Relaxed surfaces of AlRhF6 (R32)

Miller indices refer to the conventional cell with roughly a = 4.9 Å, c = 26.1 Å. A slab's termination, or an adsorbate's site, needn't be the most stable one. Unless it was free, the lattice is the bulk crystal's, which may come from another functional.

A (10-11) slab (16 Al, 96 F and 16 Rh atoms), relaxed in HSE06+D4 with the first 78 atoms held:
128
Lattice="9.6493 0 0 0 17.8449 0 0 0 22.5941" pbc="T T F"
F 3.068 0.253 5.436
F 7.892 0.253 5.436
F 0.664 9.09 5.488
F 5.488 9.09 5.488
F 1.783 13.024 5.858
F 6.608 13.024 5.858
F 0.91 1.885 6.227
F 5.735 1.885 6.227
F 3.334 10.758 6.273
F 8.158 10.758 6.273
Al 2.283 0.953 6.669
Al 7.108 0.953 6.669
Al 4.731 9.868 6.693
Al 9.555 9.868 6.693
F 3.283 6.545 6.959
F 8.107 6.545 6.959
F 0.677 15.653 6.977
F 5.502 15.653 6.977
F 4.071 13.347 7.23
F 8.896 13.347 7.23
F 1.666 4.462 7.254
F 6.49 4.462 7.254
F 3.222 2.171 7.434
F 8.046 2.171 7.434
Rh 0.066 3.338 7.425
Rh 4.89 3.338 7.425
Rh 2.47 12.234 7.396
Rh 7.295 12.234 7.396
F 0.856 11.041 7.499
F 5.681 11.041 7.499
F 1.862 0.004 8.023
F 6.687 0.004 8.023
F 4.317 8.896 8.045
F 9.141 8.896 8.045
Rh 0.054 14.669 8.445
Rh 4.878 14.669 8.445
Rh 2.532 5.739 8.491
Rh 7.357 5.739 8.491
F 0.967 6.963 8.45
F 5.792 6.963 8.45
F 3.274 15.862 8.489
F 8.099 15.862 8.489
F 1.67 13.564 8.574
F 6.495 13.564 8.574
F 4.111 4.601 8.686
F 8.936 4.601 8.686
F 0.7 2.236 9.025
F 5.525 2.236 9.025
F 3.185 11.205 9.054
F 8.01 11.205 9.054
F 3.887 0.27 9.577
F 8.711 0.27 9.577
F 3.48 7.038 9.639
F 8.305 7.038 9.639
Al 0.128 8.076 9.586
Al 4.952 8.076 9.586
F 1.56 9.201 9.568
F 6.385 9.201 9.568
F 0.976 15.979 9.638
F 5.801 15.979 9.638
Al 2.442 17.001 9.572
Al 7.267 17.001 9.572
F 4.115 13.666 10.014
F 8.94 13.666 10.014
F 1.703 4.831 10.08
F 6.527 4.831 10.08
F 1.474 0.382 10.517
F 6.299 0.382 10.517
Al 0.03 1.496 10.523
Al 4.854 1.496 10.523
F 3.388 2.518 10.456
F 8.213 2.518 10.456
F 3.972 9.296 10.526
F 8.797 9.296 10.526
Al 2.54 10.421 10.508
Al 7.365 10.421 10.508
F 1.068 11.459 10.455
F 5.892 11.459 10.455
F 0.762 7.287 11.028
F 5.586 7.287 11.028
F 3.11 16.223 11.13
F 7.934 16.223 11.13
F 1.707 13.938 11.362
F 6.531 13.938 11.362
F 0.861 2.597 11.596
F 5.686 2.597 11.596
F 4.052 4.928 11.552
F 8.877 4.928 11.552
F 3.414 11.548 11.629
F 8.238 11.548 11.629
Rh 0.13 12.765 11.569
Rh 4.955 12.765 11.569
Rh 2.452 3.813 11.66
Rh 7.277 3.813 11.66
F 4.276 0.597 12.064
F 9.101 0.597 12.064
F 1.919 9.624 12.059
F 6.744 9.624 12.059
F 3.288 7.471 12.595
F 8.113 7.471 12.595
Rh 2.476 15.17 12.588
Rh 7.301 15.17 12.588
F 0.827 16.295 12.618
F 5.652 16.295 12.618
Rh 0.054 6.261 12.7
Rh 4.879 6.261 12.7
F 4.042 14.083 12.771
F 8.866 14.083 12.771
F 1.62 5.107 12.872
F 6.445 5.107 12.872
F 3.065 2.788 13.107
F 7.89 2.788 13.107
F 0.922 12.077 13.14
F 5.747 12.077 13.14
Al 2.327 8.624 13.395
Al 7.152 8.624 13.395
Al 4.697 17.508 13.409
Al 9.521 17.508 13.409
F 0.933 7.735 13.799
F 5.758 7.735 13.799
F 3.319 16.545 13.8
F 8.144 16.545 13.8
F 4.201 5.5 14.25
F 9.026 5.5 14.25
F 3.063 9.428 14.596
F 7.887 9.428 14.596
F 0.67 0.234 14.69
F 5.495 0.234 14.69

A (10-11) slab with CO added as an adsorbate (16 Al, 1 C, 96 F, 1 O and 16 Rh atoms, net moment 2 μB), relaxed in HSE06+D4 with the first 78 atoms held:
130
Lattice="9.6493 0 0 0 17.8449 0 0 0 22.5941" pbc="T T F"
F 3.068 0.253 5.436
F 7.892 0.253 5.436
F 0.664 9.09 5.488
F 5.488 9.09 5.488
F 1.783 13.024 5.858
F 6.608 13.024 5.858
F 0.91 1.885 6.227
F 5.735 1.885 6.227
F 3.334 10.758 6.273
F 8.158 10.758 6.273
Al 2.283 0.953 6.669
Al 7.108 0.953 6.669
Al 4.731 9.868 6.693
Al 9.555 9.868 6.693
F 3.283 6.545 6.959
F 8.107 6.545 6.959
F 0.677 15.653 6.977
F 5.502 15.653 6.977
F 4.071 13.347 7.23
F 8.896 13.347 7.23
F 1.666 4.462 7.254
F 6.49 4.462 7.254
F 3.222 2.171 7.434
F 8.046 2.171 7.434
Rh 0.066 3.338 7.425
Rh 4.89 3.338 7.425
Rh 2.47 12.234 7.396
Rh 7.295 12.234 7.396
F 0.856 11.041 7.499
F 5.681 11.041 7.499
F 1.862 0.004 8.023
F 6.687 0.004 8.023
F 4.317 8.896 8.045
F 9.141 8.896 8.045
Rh 0.054 14.669 8.445
Rh 4.878 14.669 8.445
Rh 2.532 5.739 8.491
Rh 7.357 5.739 8.491
F 0.967 6.963 8.45
F 5.792 6.963 8.45
F 3.274 15.862 8.489
F 8.099 15.862 8.489
F 1.67 13.564 8.574
F 6.495 13.564 8.574
F 4.111 4.601 8.686
F 8.936 4.601 8.686
F 0.7 2.236 9.025
F 5.525 2.236 9.025
F 3.185 11.205 9.054
F 8.01 11.205 9.054
F 3.887 0.27 9.577
F 8.711 0.27 9.577
F 3.48 7.038 9.639
F 8.305 7.038 9.639
Al 0.128 8.076 9.586
Al 4.952 8.076 9.586
F 1.56 9.201 9.568
F 6.385 9.201 9.568
F 0.976 15.979 9.638
F 5.801 15.979 9.638
Al 2.442 17.001 9.572
Al 7.267 17.001 9.572
F 4.115 13.666 10.014
F 8.94 13.666 10.014
F 1.703 4.831 10.08
F 6.527 4.831 10.08
F 1.474 0.382 10.517
F 6.299 0.382 10.517
Al 0.03 1.496 10.523
Al 4.854 1.496 10.523
F 3.388 2.518 10.456
F 8.213 2.518 10.456
F 3.972 9.296 10.526
F 8.797 9.296 10.526
Al 2.54 10.421 10.508
Al 7.365 10.421 10.508
F 1.068 11.459 10.455
F 5.892 11.459 10.455
F 0.764 7.291 11.038
F 5.583 7.283 11.032
F 7.923 16.308 11.029
F 3.068 16.217 11.089
F 1.689 13.911 11.435
F 4.05 4.94 11.538
F 8.842 4.947 11.477
F 6.49 13.877 11.486
F 0.843 2.633 11.602
F 5.71 2.669 11.599
Rh 2.448 3.81 11.641
Rh 7.276 3.837 11.587
F 3.366 11.532 11.63
F 8.219 11.524 11.639
Rh 0.112 12.748 11.598
Rh 4.932 12.741 11.589
F 4.298 0.661 12.073
F 9.087 0.669 12.091
F 1.904 9.592 12.056
F 6.727 9.609 12.052
F 3.283 7.462 12.634
F 8.094 7.47 12.591
F 0.814 16.303 12.585
Rh 0.033 6.26 12.674
Rh 4.866 6.269 12.686
Rh 2.432 15.152 12.684
F 1.595 5.111 12.849
F 6.471 5.13 12.766
F 4.067 14.112 12.776
Rh 7.287 15.13 12.776
F 5.643 16.362 12.797
F 8.924 14.009 12.861
F 7.884 2.915 13.029
F 3.07 2.826 13.108
F 5.607 11.945 13.141
F 0.898 11.998 13.141
Al 2.294 8.619 13.405
Al 7.14 8.635 13.394
Al 9.524 17.511 13.391
Al 4.664 17.578 13.452
F 0.912 7.691 13.792
F 5.752 7.728 13.796
F 3.26 16.622 13.808
F 8.199 16.602 13.935
F 4.226 5.476 14.234
F 8.973 5.454 14.19
C 1.861 14.224 14.229
F 0.758 0.316 14.585
F 2.989 9.411 14.636
F 7.889 9.406 14.607
F 5.305 0.464 14.745
O 1.594 13.799 15.225
